Relaxed structures: GaAs0.875P0.125/Ge0.9375Sn0.0625 on Ge(110)

Each layer is strained to the substrate's lattice, and an alloy is one quasirandom cell.

A superlattice of the two layers (As28Ga32Ge60P4Sn4), relaxed in r2SCAN:
128
Lattice="7.9903 0 0 0 11.3 0 0 0 32.0966" pbc="T T T"
Ga 0.001 11.286 0.927
Ga 3.993 0.018 0.973
As 5.971 4.169 1.004
Ga 3.983 5.623 0.967
As 2.013 9.873 1
As 2.015 4.159 1.07
Ga 0.006 5.542 1.096
As 5.976 9.88 1.075
As 4.006 1.302 3.049
As 7.976 1.3 2.996
Ga 2.003 2.684 3.024
Ga 5.984 2.718 2.982
As 4.007 6.996 2.998
Ga 2.002 8.389 2.978
As 7.976 6.996 3.058
Ga 5.985 8.44 3.074
As 2.003 4.145 4.981
As 5.987 4.146 4.969
Ga 0 5.555 5.025
Ga 3.995 5.565 4.977
As 2.003 9.818 4.969
P 5.984 9.816 5.011
Ga 7.941 11.173 4.986
Ga 4.041 11.202 5.052
Ga 2.046 2.689 6.947
Ga 5.946 2.7 6.948
Ga 1.997 8.389 6.947
Ga 5.992 8.422 6.93
P 4.003 1.318 6.967
As 7.984 1.323 6.953
As 4.002 6.991 6.958
As 7.982 6.994 6.983
As 2.005 4.14 8.929
As 5.986 4.143 8.926
Ga 4 5.57 8.949
As 2.007 9.819 8.928
As 5.984 9.822 8.932
Ga -0.001 11.216 8.946
Ga 3.997 11.253 8.911
Ga 7.986 5.558 8.95
As 4.002 1.323 10.943
As 7.985 1.323 10.945
Ga 2.001 2.729 10.926
Ga 5.99 2.738 10.92
As 4.003 6.993 10.941
As 7.983 6.992 10.939
Ga 2.004 8.4 10.921
Ga 5.987 8.434 10.95
As 2.006 4.135 12.911
As 5.985 4.134 12.918
Ga 0 5.54 12.91
Ga 3.996 5.554 12.917
As 2.006 9.818 12.909
P 5.985 9.817 12.876
Ga 7.943 11.168 12.919
Ga 4.043 11.206 12.951
As 7.98 7.036 14.843
Ga 5.995 8.497 14.84
P 4.008 1.33 14.878
As 7.98 1.347 14.886
Ga 2.053 2.717 14.908
Ga 5.94 2.747 14.943
As 4.007 7.038 14.874
Ga 1.996 8.445 14.926
Ge 2.007 4.245 16.808
Ge 5.992 9.919 16.809
Ge 0.002 0.02 16.948
Ge 3.995 0.04 16.872
Ge 5.985 4.252 16.866
Ge 0.009 5.651 16.854
Ge 3.988 5.664 16.909
Ge 2 9.913 16.87
Ge 3.975 1.531 18.83
Ge 0.023 7.112 18.815
Ge 5.99 8.479 18.776
Ge 0.022 1.531 18.893
Ge 5.984 2.909 18.905
Ge 2.008 2.952 18.866
Ge 3.976 7.116 18.882
Ge 2.004 8.571 18.915
Ge 7.987 5.663 20.785
Ge 0.088 0.166 20.922
Ge 3.917 0.2 20.869
Ge 2.014 4.298 20.91
Ge 5.975 4.291 20.919
Ge 3.997 5.741 20.923
Ge 2.021 10.003 20.918
Sn 5.98 9.978 20.886
Ge 3.982 1.519 22.941
Sn 0.013 7.122 22.922
Ge 0.016 1.514 22.961
Ge 1.997 2.938 22.967
Ge 5.996 2.918 22.959
Ge 3.973 7.131 22.962
Ge 5.9 8.575 23.041
Ge 2.081 8.652 22.955
Ge 0.003 0.093 24.972
Ge 3.992 0.117 24.976
Ge 2.012 4.294 24.998
Ge 5.976 4.299 24.997
Ge 0.014 5.651 25.036
Ge 3.976 5.723 24.97
Ge 2.014 9.993 24.996
Ge 5.977 9.991 25.005
Ge 5.993 8.495 26.938
Ge 0.015 1.516 26.98
Ge 3.981 1.515 26.976
Ge 2.013 2.919 27.001
Ge 5.976 2.897 27.007
Ge 0.017 7.12 26.968
Ge 3.981 7.124 26.976
Ge 2.003 8.57 27.006
Ge 7.986 5.685 28.934
Ge 0.087 0.176 29.02
Ge 3.917 0.202 29.012
Ge 2.011 4.318 29.023
Ge 5.977 4.31 29.012
Ge 3.997 5.759 29.019
Ge 2.02 10.011 29.016
Sn 5.982 9.984 29.061
Ge 5.994 2.863 31.01
Ge 2.075 8.59 31.014
Ge 0.021 1.473 31.082
Ge 3.974 1.477 31.096
Ge 1.995 2.905 31.054
Sn 0.023 7.045 31.125
Ge 3.963 7.069 31.1
Ge 5.905 8.498 31.172
